Relaxed structures from a DFT study of SiMe3(NMe2) adsorbed on bare RuAl(110)

They can include metastable forms and reference structures, such as a clean host or a free molecule. Learned potentials proposed many of the starting structures, and made any amorphous part.

A slab (Al32C5H15NRu32Si), relaxed in r2SCAN+rVV10 with the first 32 atoms held:
86
Lattice="11.9071 0 0 -5.9535 8.4196 0 0 0 27" pbc="T T F"
Al 1.488 0 5
Al 4.465 0 5
Al 7.442 0 5
Al 10.419 0 5
Ru 0 2.105 5
Ru 2.977 2.105 5
Ru 5.954 2.105 5
Ru 8.93 2.105 5
Al -1.488 4.21 5
Al 1.488 4.21 5
Al 4.465 4.21 5
Al 7.442 4.21 5
Ru -2.977 6.315 5
Ru 0 6.315 5
Ru 2.977 6.315 5
Ru 5.954 6.315 5
Ru 0 0 7.105
Ru 2.977 0 7.105
Ru 5.954 0 7.105
Ru 8.93 0 7.105
Al -1.488 2.105 7.105
Al 1.488 2.105 7.105
Al 4.465 2.105 7.105
Al 7.442 2.105 7.105
Ru -2.977 4.21 7.105
Ru 0 4.21 7.105
Ru 2.977 4.21 7.105
Ru 5.954 4.21 7.105
Al -4.465 6.315 7.105
Al -1.488 6.315 7.105
Al 1.488 6.315 7.105
Al 4.465 6.315 7.105
Al 1.487 0.001 9.198
Al 10.418 0.002 9.201
Ru 0.004 2.107 9.187
Ru 2.983 2.107 9.188
Ru 5.949 2.103 9.189
Ru 8.925 2.106 9.185
Al -1.484 4.21 9.207
Al 1.484 4.213 9.197
Al 4.468 4.214 9.188
Al 7.439 4.211 9.19
Ru -2.979 6.313 9.192
Ru 0 6.313 9.194
Ru 2.978 6.317 9.192
Ru 5.955 6.32 9.193
Al -1.49 8.417 9.186
Al 1.492 8.417 9.197
Al -1.49 2.115 11.238
Ru 2.993 0.001 11.283
Ru 5.94 0.001 11.28
Al 1.494 2.095 11.261
Al 4.467 2.107 11.297
Al 7.439 2.093 11.268
Ru 0.009 4.212 11.332
Ru 2.985 4.203 11.278
Ru 5.955 4.202 11.285
Ru 8.907 4.21 11.296
Al -4.468 6.324 11.29
Al -1.491 6.307 11.278
Al 1.493 6.32 11.281
Al 4.468 6.307 11.283
Ru 2.981 8.414 11.321
Ru 5.951 8.416 11.317
H -0.122 0.4 13.322
H 9.131 0.395 13.292
H -0.432 4.242 13.351
H 8.672 3.823 13.731
H 0.904 3.388 14.218
C -0.29 0.6 14.434
C 9.228 0.662 14.399
C -0.019 3.952 14.35
H 8.344 1.248 14.64
N 10.438 1.376 14.648
H 0.609 1.111 14.776
C 8.894 3.883 14.811
H 0.223 4.889 14.857
H 5.604 8.03 14.899
H 3.241 8.119 14.922
H -2.934 4.944 15.062
Si -1.404 3.032 15.21
H 8.027 3.482 15.34
C -1.087 3.049 17.054
H -0.144 2.552 17.295
H -1.031 4.07 17.438
H 10.024 2.529 17.592

A slab (Al32C5H15NRu32Si), relaxed in r2SCAN+rVV10 with the first 32 atoms held:
86
Lattice="11.9071 0 0 -5.9535 8.4196 0 0 0 27" pbc="T T F"
Al 1.488 0 5
Al 4.465 0 5
Al 7.442 0 5
Al 10.419 0 5
Ru 0 2.105 5
Ru 2.977 2.105 5
Ru 5.954 2.105 5
Ru 8.93 2.105 5
Al -1.488 4.21 5
Al 1.488 4.21 5
Al 4.465 4.21 5
Al 7.442 4.21 5
Ru -2.977 6.315 5
Ru 0 6.315 5
Ru 2.977 6.315 5
Ru 5.954 6.315 5
Ru 0 0 7.105
Ru 2.977 0 7.105
Ru 5.954 0 7.105
Ru 8.93 0 7.105
Al -1.488 2.105 7.105
Al 1.488 2.105 7.105
Al 4.465 2.105 7.105
Al 7.442 2.105 7.105
Ru -2.977 4.21 7.105
Ru 0 4.21 7.105
Ru 2.977 4.21 7.105
Ru 5.954 4.21 7.105
Al -4.465 6.315 7.105
Al -1.488 6.315 7.105
Al 1.488 6.315 7.105
Al 4.465 6.315 7.105
Al 4.47 0.001 9.188
Al 7.436 0.003 9.183
Al 10.422 0.001 9.184
Ru 0.006 2.116 9.185
Ru 2.976 2.105 9.193
Ru 5.951 2.117 9.191
Ru 8.93 2.112 9.188
Al -1.515 4.211 9.222
Al 1.497 4.209 9.196
Al 4.463 4.21 9.206
Al 7.46 4.21 9.242
Ru -2.976 6.309 9.184
Ru 0.004 6.305 9.187
Ru 2.974 6.315 9.187
Ru 5.95 6.304 9.188
Al -4.467 8.418 9.183
Al 7.446 2.116 11.244
Al 10.423 2.087 11.233
Al -4.453 6.301 11.235
Al -1.491 6.325 11.235
Ru 2.974 0.005 11.283
Al 1.487 2.106 11.293
Al 4.466 2.103 11.287
Ru 0.001 4.203 11.278
Ru 2.972 4.21 11.302
Ru 5.945 4.212 11.332
Al 1.486 6.308 11.289
Al 4.456 6.321 11.27
Ru -5.948 8.415 11.275
Ru 0.008 8.419 11.288
Ru 2.967 8.411 11.273
Ru -2.945 4.211 11.493
H 6.321 3.799 13.366
H -0.611 3.981 13.677
H -3.24 7.171 13.67
H 9.804 2.031 13.817
N -2.721 4.065 13.882
H 5.613 5.343 13.964
H -1.252 5.595 14.045
H 8.083 2.26 14.131
C 6.237 4.491 14.237
C 9.077 2.657 14.341
C -1.366 4.534 14.258
C -3.612 6.853 14.65
Si 7.94 5.026 14.791
H -4.528 7.419 14.841
H 5.705 3.921 15.004
H -1.164 4.355 15.324
H 9.279 2.581 15.417
H -2.874 7.15 15.401
C 8.073 4.623 16.62
H 7.746 3.61 16.861
H -2.828 4.765 17.02
H 7.415 5.311 17.159

A slab (Al32C5H15NRu32Si), relaxed in r2SCAN+rVV10 with the first 32 atoms held:
86
Lattice="11.9071 0 0 -5.9535 8.4196 0 0 0 27" pbc="T T F"
Al 1.488 0 5
Al 4.465 0 5
Al 7.442 0 5
Al 10.419 0 5
Ru 0 2.105 5
Ru 2.977 2.105 5
Ru 5.954 2.105 5
Ru 8.93 2.105 5
Al -1.488 4.21 5
Al 1.488 4.21 5
Al 4.465 4.21 5
Al 7.442 4.21 5
Ru -2.977 6.315 5
Ru 0 6.315 5
Ru 2.977 6.315 5
Ru 5.954 6.315 5
Ru 0 0 7.105
Ru 2.977 0 7.105
Ru 5.954 0 7.105
Ru 8.93 0 7.105
Al -1.488 2.105 7.105
Al 1.488 2.105 7.105
Al 4.465 2.105 7.105
Al 7.442 2.105 7.105
Ru -2.977 4.21 7.105
Ru 0 4.21 7.105
Ru 2.977 4.21 7.105
Ru 5.954 4.21 7.105
Al -4.465 6.315 7.105
Al -1.488 6.315 7.105
Al 1.488 6.315 7.105
Al 4.465 6.315 7.105
Al 1.484 0.003 9.197
Al 4.468 0.004 9.188
Al 7.44 0.001 9.191
Al 10.422 0 9.207
Ru -0.001 2.103 9.193
Ru 2.978 2.108 9.192
Ru 5.955 2.11 9.193
Ru 8.928 2.103 9.192
Al -1.49 4.207 9.185
Al 1.491 4.208 9.197
Al 4.465 4.212 9.201
Al 7.441 4.211 9.198
Ru -2.971 6.317 9.188
Ru -0.005 6.313 9.189
Ru 2.972 6.315 9.185
Ru 5.957 6.317 9.187
Al 4.463 6.325 11.239
Ru 0.01 0.002 11.33
Ru 8.907 0 11.299
Al 1.492 2.111 11.28
Al 4.468 2.097 11.283
Al 7.439 2.115 11.29
Al 10.416 2.097 11.278
Ru -2.96 4.21 11.283
Ru -0.015 4.211 11.28
Ru 2.981 4.204 11.319
Ru 5.951 4.206 11.317
Al -1.488 6.318 11.297
Al 1.485 6.303 11.267
Al 7.447 6.304 11.262
Ru -2.97 8.413 11.278
Ru 0 8.412 11.284
H 3.171 4.592 13.292
H 5.822 4.602 13.322
H 11.502 0.04 13.368
H 2.725 8.027 13.689
H -5.051 7.594 14.258
C 5.655 4.812 14.432
C 3.267 4.867 14.396
C 5.932 8.16 14.375
H 2.381 5.452 14.634
N 4.474 5.587 14.64
H 6.554 5.33 14.768
C 2.928 8.094 14.774
H 0.214 0.673 14.893
H 5.599 3.827 14.907
H 3.236 3.908 14.925
H 8.957 0.738 15.018
Si 4.528 7.242 15.205
H 2.05 7.698 15.288
C 4.801 7.259 17.056
H 5.739 6.765 17.319
H 4.843 8.28 17.442
H 3.994 6.735 17.574

A slab (Al32C5H15NRu32Si), relaxed in rev-vdW-DF2 with the first 32 atoms held:
86
Lattice="11.9714 0 0 -5.9857 8.465 0 0 0 27.1458" pbc="T T F"
Al 1.496 0 5.027
Al 4.489 0 5.027
Al 7.482 0 5.027
Al 10.475 0 5.027
Ru 0 2.116 5.027
Ru 2.993 2.116 5.027
Ru 5.986 2.116 5.027
Ru 8.978 2.116 5.027
Al -1.496 4.233 5.027
Al 1.496 4.233 5.027
Al 4.489 4.233 5.027
Al 7.482 4.233 5.027
Ru -2.993 6.349 5.027
Ru 0 6.349 5.027
Ru 2.993 6.349 5.027
Ru 5.986 6.349 5.027
Ru 0 0 7.143
Ru 2.993 0 7.143
Ru 5.986 0 7.143
Ru 8.978 0 7.143
Al -1.496 2.116 7.143
Al 1.496 2.116 7.143
Al 4.489 2.116 7.143
Al 7.482 2.116 7.143
Ru -2.993 4.233 7.143
Ru 0 4.233 7.143
Ru 2.993 4.233 7.143
Ru 5.986 4.233 7.143
Al -4.489 6.349 7.143
Al -1.496 6.349 7.143
Al 1.496 6.349 7.143
Al 4.489 6.349 7.143
Al 1.491 0 9.226
Al 4.496 0.002 9.227
Al 7.477 0.001 9.231
Al 10.479 -0.001 9.224
Ru -0.005 2.128 9.232
Ru 2.995 2.122 9.237
Ru 5.988 2.13 9.241
Ru 8.979 2.117 9.24
Al -1.505 4.233 9.235
Al 7.484 4.234 9.244
Ru -2.99 6.349 9.237
Ru -0.003 6.338 9.238
Ru 2.992 6.343 9.235
Ru 5.988 6.338 9.236
Al 1.529 4.234 9.27
Al 4.466 4.234 9.286
Ru 5.978 0.001 11.328
Ru 8.99 0.004 11.319
Al 1.493 2.104 11.306
Al 4.483 2.123 11.334
Ru -2.987 4.233 11.341
Ru -0.006 4.227 11.318
Al 4.478 6.33 11.315
Al 1.501 6.364 11.321
Ru -2.991 8.454 11.313
Ru 5.98 8.462 11.326
Al -1.496 2.118 11.372
Al 7.485 2.107 11.368
Ru 6 4.232 11.363
Al -1.493 6.346 11.373
Al -4.487 6.352 11.354
Ru 2.966 4.231 11.553
H 6.096 4.698 13.409
H 0.604 4.219 13.73
H 3.561 7.136 13.805
H 1.838 2.13 13.875
N 2.719 4.072 13.953
H 3.593 2.125 14.145
H 1.416 5.762 14.121
H 5.765 3.151 14.293
C 1.416 4.684 14.328
C 2.66 2.651 14.391
C 5.734 4.247 14.371
C 3.885 6.759 14.788
Si 4.059 4.896 14.893
H 4.859 7.228 15.004
H 6.493 4.548 15.114
H 1.186 4.518 15.399
H 2.473 2.578 15.478
H 3.166 7.118 15.542
C 3.876 4.446 16.717
H 4.151 3.404 16.934
H 2.862 4.624 17.106
H 4.56 5.091 17.292

A slab (Al32C5H15NRu32Si), relaxed in vdW-DF2 with the first 32 atoms held:
86
Lattice="12.2309 0 0 -6.1155 8.6486 0 0 0 27.7344" pbc="T T F"
Al 1.528 0 5.136
Al 4.586 0 5.136
Al 7.644 0 5.136
Al 10.702 0 5.136
Ru 0 2.162 5.136
Ru 3.058 2.162 5.136
Ru 6.116 2.162 5.136
Ru 9.173 2.162 5.136
Al -1.529 4.324 5.136
Al 1.529 4.324 5.136
Al 4.586 4.324 5.136
Al 7.644 4.324 5.136
Ru -3.058 6.487 5.136
Ru 0 6.487 5.136
Ru 3.058 6.487 5.136
Ru 6.116 6.487 5.136
Ru 0 0 7.298
Ru 3.058 0 7.298
Ru 6.116 0 7.298
Ru 9.173 0 7.298
Al -1.528 2.162 7.298
Al 1.529 2.162 7.298
Al 4.586 2.162 7.298
Al 7.644 2.162 7.298
Ru -3.058 4.324 7.298
Ru 0 4.324 7.298
Ru 3.058 4.324 7.298
Ru 6.116 4.324 7.298
Al -4.586 6.487 7.298
Al -1.528 6.487 7.298
Al 1.529 6.487 7.298
Al 4.586 6.487 7.298
Al 1.526 0.001 9.428
Al 4.591 0.001 9.43
Al 7.641 0.001 9.43
Al 10.705 0 9.428
Ru -0.003 2.169 9.432
Ru 3.06 2.166 9.436
Ru 6.117 2.17 9.437
Ru 9.173 2.163 9.438
Al -1.534 4.325 9.43
Al 7.646 4.325 9.435
Ru -3.056 6.486 9.436
Ru -0.002 6.48 9.436
Ru 3.056 6.483 9.434
Ru 6.119 6.481 9.432
Al 1.551 4.324 9.458
Al 4.569 4.325 9.463
Ru 0.001 0.002 11.58
Ru 9.176 0.003 11.574
Al 1.528 2.16 11.57
Al 4.587 2.159 11.588
Al 7.645 2.158 11.613
Al 10.701 2.16 11.614
Ru -3.054 4.325 11.584
Ru -0.011 4.322 11.571
Ru 6.126 4.327 11.588
Al -4.584 6.491 11.605
Al -1.529 6.49 11.616
Al 1.529 6.492 11.584
Al 4.586 6.488 11.564
Ru -3.059 8.645 11.572
Ru -0.001 8.648 11.581
Ru 3.056 4.328 11.69
H 5.933 4.526 13.991
H 0.725 4.245 14.382
H 3.826 7.167 14.376
H 2.026 2.205 14.468
N 2.811 4.159 14.794
H 1.446 5.798 14.816
H 3.746 2.24 14.859
C 1.456 4.731 15.038
C 2.781 2.696 15.087
C 5.805 4.371 15.074
H 5.939 3.305 15.273
C 3.964 6.881 15.421
H 6.619 4.907 15.573
Si 4.134 5.017 15.672
H 4.871 7.379 15.778
H 3.123 7.286 15.991
H 2.532 2.492 16.139
H 1.125 4.582 16.079
C 4.004 4.667 17.536
H 4.173 3.613 17.773
H 3.026 4.948 17.936
H 4.757 5.248 18.076
